Relaxed structures: P63/mmc MoSe2(0001) on Pm-3m SrTiO3(100)

5 cells of MoSe2(0001) on 3 of SrTiO3(100), with [1-100] along [011]; the film is strained by +0.0% and −3.8% in the plane and +1.0% along its normal. The learned potential PET-MAD placed the film on the substrate, for up to three pairs of terminations. DFT then relaxed up to 6 Å on each side of the interface, with the rest of the substrate held and the rest of the film rigid, and the same atoms of each slab alone.

The interface (20 Mo, 45 O, 40 Se, 15 Sr and 15 Ti atoms), relaxed in r2SCAN+rVV10:
135
Lattice="3.902 3.902 0 -7.804 3.902 0 0 0 57.6" pbc="T T F"
O -3.856 1.979 6.913
O 0.046 1.979 6.913
O -5.815 3.936 6.907
O -1.913 3.936 6.907
O 1.989 3.936 6.907
O -3.856 5.881 6.913
Ti -2.012 1.905 7.001
Ti 1.89 1.905 7.001
Ti -2.012 5.807 7.001
Sr -3.937 3.886 8.741
Sr -0.035 3.886 8.741
Sr 3.867 3.886 8.741
O -1.932 1.957 8.841
O -5.834 5.859 8.841
O -1.932 5.859 8.841
Ti -1.994 1.948 10.809
Ti 1.908 1.948 10.809
O -3.88 1.952 10.791
O 0.022 1.952 10.791
O -5.825 3.902 10.792
O -1.923 3.902 10.792
O 1.979 3.902 10.792
Ti -1.994 5.85 10.809
O -3.88 5.854 10.791
Sr 0 0 12.731
O -1.951 1.951 12.731
O 1.951 1.951 12.731
Sr -3.902 3.902 12.731
Sr 0 3.902 12.731
O -1.951 5.853 12.731
O -3.902 1.951 14.682
Ti -1.951 1.951 14.682
O 0 1.951 14.682
Ti 1.951 1.951 14.682
O -5.853 3.902 14.682
O -1.951 3.902 14.682
O 1.951 3.902 14.682
O -3.902 5.853 14.682
Ti -1.951 5.853 14.682
Sr 0 0 16.633
O -1.951 1.951 16.633
O 1.951 1.951 16.633
Sr -3.902 3.902 16.633
Sr 0 3.902 16.633
O -1.951 5.853 16.633
O -3.902 1.951 18.584
Ti -1.951 1.951 18.584
O 0 1.951 18.584
Ti 1.951 1.951 18.584
O -5.853 3.902 18.584
O -1.951 3.902 18.584
O 1.951 3.902 18.584
O -3.902 5.853 18.584
Ti -1.951 5.853 18.584
Sr -0.001 0 20.492
O 1.946 1.945 20.519
O -1.951 1.952 20.52
Sr -3.902 3.903 20.493
Sr 0 3.903 20.493
O -1.949 5.852 20.52
O -0.002 1.947 22.494
O -3.904 1.952 22.486
Ti -1.951 1.954 22.534
Ti 1.951 1.953 22.533
O -5.856 3.9 22.493
O -1.949 3.899 22.487
O 1.947 3.9 22.472
O -3.903 5.848 22.473
Ti -1.95 5.856 22.534
Sr -3.897 3.911 24.249
Sr 0.007 3.909 24.249
Sr 3.891 3.894 24.243
O -1.963 1.932 24.433
O -1.967 5.84 24.433
O -5.835 5.869 24.429
Se -4.51 2.478 27.409
Se -1.387 3.258 27.41
Se 1.737 4.032 27.405
Se -6.851 4.819 27.411
Se -3.735 5.603 27.406
Mo -0.861 1.446 29.082
Mo -3.197 3.792 29.086
Mo -0.073 4.571 29.086
Mo -5.542 6.128 29.083
Mo -2.419 6.907 29.083
Se -4.509 2.479 30.762
Se -1.387 3.258 30.762
Se 1.734 4.037 30.763
Se -6.853 4.816 30.761
Se -3.731 5.599 30.763
Se -0.855 1.465 34.079
Se -3.196 3.807 34.079
Se -0.074 4.587 34.079
Se -5.537 6.148 34.079
Se -2.416 6.928 34.079
Mo -4.506 2.496 35.759
Mo -1.384 3.277 35.759
Mo 1.738 4.057 35.759
Mo -6.847 4.838 35.759
Mo -3.725 5.618 35.759
Se -0.855 1.465 37.439
Se -3.196 3.807 37.439
Se -0.075 4.587 37.439
Se -5.537 6.148 37.439
Se -2.416 6.928 37.439
Se -4.502 2.507 40.71
Se -1.38 3.288 40.71
Se 1.742 4.068 40.71
Se -6.843 4.849 40.71
Se -3.721 5.629 40.71
Mo -0.85 1.477 42.388
Mo -3.192 3.818 42.388
Mo -0.07 4.598 42.388
Mo -5.533 6.159 42.388
Mo -2.411 6.939 42.388
Se -4.5 2.507 44.067
Se -1.379 3.288 44.067
Se 1.743 4.068 44.067
Se -6.841 4.848 44.067
Se -3.72 5.629 44.067
Se -0.868 1.462 47.363
Se -3.209 3.803 47.363
Se -0.088 4.583 47.363
Se -5.551 6.144 47.363
Se -2.429 6.925 47.363
Mo -4.52 2.492 49.033
Mo -1.399 3.272 49.033
Mo 1.723 4.053 49.033
Mo -6.861 4.833 49.033
Mo -3.74 5.613 49.033
Se -0.867 1.462 50.709
Se -3.208 3.803 50.709
Se -0.087 4.583 50.709
Se -5.55 6.144 50.709
Se -2.428 6.924 50.709

The strained slab of P63/mmc MoSe2(0001) alone (20 Mo and 40 Se atoms), relaxed in r2SCAN+rVV10:
60
Lattice="3.902 3.902 0 -7.804 3.902 0 0 0 38.4" pbc="T T F"
Se -4.531 2.462 7.571
Se -1.41 3.243 7.571
Se 1.712 4.023 7.571
Se -6.873 4.804 7.571
Se -3.751 5.584 7.571
Mo -0.879 1.433 9.247
Mo -3.22 3.774 9.247
Mo -0.099 4.554 9.247
Mo -5.561 6.115 9.247
Mo -2.44 6.895 9.247
Se -4.531 2.462 10.925
Se -1.41 3.243 10.925
Se 1.712 4.023 10.925
Se -6.872 4.803 10.925
Se -3.751 5.584 10.925
Se -0.903 1.417 14.206
Se -3.245 3.758 14.206
Se -0.123 4.538 14.206
Se -5.586 6.099 14.206
Se -2.464 6.879 14.206
Mo -4.554 2.448 15.886
Mo -1.433 3.228 15.886
Mo 1.689 4.008 15.886
Mo -6.896 4.789 15.886
Mo -3.774 5.569 15.886
Se -0.904 1.417 17.566
Se -3.245 3.758 17.566
Se -0.123 4.538 17.566
Se -5.586 6.099 17.566
Se -2.465 6.879 17.566
Se -4.55 2.459 20.837
Se -1.429 3.239 20.837
Se 1.693 4.019 20.837
Se -6.891 4.8 20.837
Se -3.77 5.58 20.837
Mo -0.899 1.428 22.515
Mo -3.24 3.769 22.515
Mo -0.119 4.549 22.515
Mo -5.581 6.11 22.515
Mo -2.46 6.891 22.515
Se -4.549 2.458 24.194
Se -1.427 3.239 24.194
Se 1.694 4.019 24.194
Se -6.89 4.8 24.194
Se -3.768 5.58 24.194
Se -0.917 1.413 27.49
Se -3.258 3.754 27.49
Se -0.137 4.535 27.49
Se -5.599 6.095 27.49
Se -2.478 6.876 27.49
Mo -4.569 2.443 29.16
Mo -1.447 3.223 29.16
Mo 1.674 4.004 29.16
Mo -6.91 4.784 29.16
Mo -3.788 5.565 29.16
Se -0.916 1.413 30.836
Se -3.257 3.754 30.836
Se -0.136 4.534 30.836
Se -5.598 6.095 30.836
Se -2.477 6.875 30.836

The interface (20 Mo, 45 O, 40 Se, 15 Sr and 15 Ti atoms), relaxed in r2SCAN+rVV10:
135
Lattice="3.902 3.902 0 -7.804 3.902 0 0 0 57.6" pbc="T T F"
O -1.954 1.948 6.952
O 1.948 1.948 6.952
O -1.954 5.85 6.952
Sr -7.8 3.904 7.161
Sr -3.898 3.904 7.161
Sr 0.004 3.904 7.161
O -0.001 1.949 8.898
Ti -1.95 1.952 8.852
Ti 1.952 1.952 8.852
O -5.854 3.9 8.897
O -1.952 3.9 8.897
O 1.95 3.9 8.897
O -3.903 5.851 8.898
Ti -1.95 5.854 8.852
O -0.001 5.851 8.898
Sr 0.002 0.001 10.906
O -1.952 1.949 10.864
O 1.95 1.949 10.864
Sr -3.9 3.903 10.906
Sr 0.002 3.903 10.906
O -1.952 5.851 10.864
O -3.902 1.951 12.799
Ti -1.951 1.951 12.799
O 0 1.951 12.799
Ti 1.951 1.951 12.799
O -5.853 3.902 12.799
O -1.951 3.902 12.799
O 1.951 3.902 12.799
O -3.902 5.853 12.799
Ti -1.951 5.853 12.799
Sr 0 0 14.75
O -1.951 1.951 14.75
O 1.951 1.951 14.75
Sr -3.902 3.902 14.75
Sr 0 3.902 14.75
O -1.951 5.853 14.75
O -3.902 1.951 16.701
Ti -1.951 1.951 16.701
O 0 1.951 16.701
Ti 1.951 1.951 16.701
O -5.853 3.902 16.701
O -1.951 3.902 16.701
O 1.951 3.902 16.701
O -3.902 5.853 16.701
Ti -1.951 5.853 16.701
Sr 0 0 18.652
O -1.951 1.951 18.652
O 1.951 1.951 18.652
Sr -3.902 3.902 18.652
Sr 0 3.902 18.652
O -1.951 5.853 18.652
Ti -1.976 1.926 20.572
Ti 1.925 1.926 20.586
O -3.888 1.963 20.59
O 0.011 1.963 20.593
O -5.837 3.913 20.595
O -1.935 3.913 20.591
O 1.967 3.917 20.592
Ti -1.976 5.827 20.581
O -3.888 5.865 20.595
O 1.966 1.973 22.543
O -1.922 5.861 22.55
O -1.936 1.973 22.553
Sr -3.926 3.882 22.643
Sr -0.022 3.882 22.644
Sr -3.923 7.781 22.639
Ti -2.005 1.896 24.389
Ti 1.896 1.897 24.404
O -5.816 3.942 24.447
Ti -2.011 5.803 24.401
O -3.861 5.882 24.444
O -3.855 1.986 24.479
O 0.047 1.989 24.464
O -1.909 3.947 24.483
O 1.985 3.94 24.458
Se -0.93 1.026 27.392
Se -3.251 3.347 27.393
Se -0.136 4.128 27.388
Se -5.615 5.693 27.379
Se -2.458 6.447 27.384
Mo -4.288 7.002 29.041
Mo -2.736 1.537 29.079
Mo 0.387 2.325 29.067
Mo -5.065 3.877 29.052
Mo -1.941 4.648 29.075
Se -0.913 0.998 30.739
Se -5.593 5.692 30.725
Se -2.481 6.475 30.729
Se -3.267 3.351 30.75
Se -0.137 4.124 30.759
Se -2.723 1.545 33.989
Se 0.399 2.325 33.989
Se -5.064 3.886 33.989
Se -1.942 4.667 33.989
Se -4.284 7.008 33.989
Mo -0.911 1.015 35.668
Mo -3.252 3.357 35.668
Mo -0.13 4.137 35.668
Mo -5.593 5.698 35.668
Mo -2.471 6.478 35.668
Se -2.723 1.545 37.349
Se 0.399 2.325 37.349
Se -5.064 3.886 37.349
Se -1.943 4.667 37.349
Se -4.284 7.008 37.349
Se -0.907 1.026 40.62
Se -3.248 3.368 40.62
Se -0.126 4.148 40.62
Se -5.589 5.709 40.62
Se -2.467 6.489 40.62
Mo -2.718 1.556 42.298
Mo 0.403 2.337 42.298
Mo -5.059 3.897 42.298
Mo -1.938 4.678 42.298
Mo -4.279 7.019 42.298
Se -0.905 1.026 43.977
Se -3.246 3.367 43.977
Se -0.125 4.148 43.977
Se -5.588 5.708 43.977
Se -2.466 6.489 43.977
Se -2.736 1.542 47.272
Se 0.386 2.322 47.272
Se -5.077 3.883 47.272
Se -1.956 4.663 47.272
Se -4.297 7.004 47.272
Mo -0.925 1.011 48.943
Mo -3.266 3.352 48.943
Mo -0.145 4.132 48.943
Mo -5.608 5.693 48.943
Mo -2.486 6.473 48.943
Se -2.735 1.541 50.619
Se 0.387 2.322 50.619
Se -5.076 3.882 50.619
Se -1.955 4.663 50.619
Se -4.296 7.004 50.619
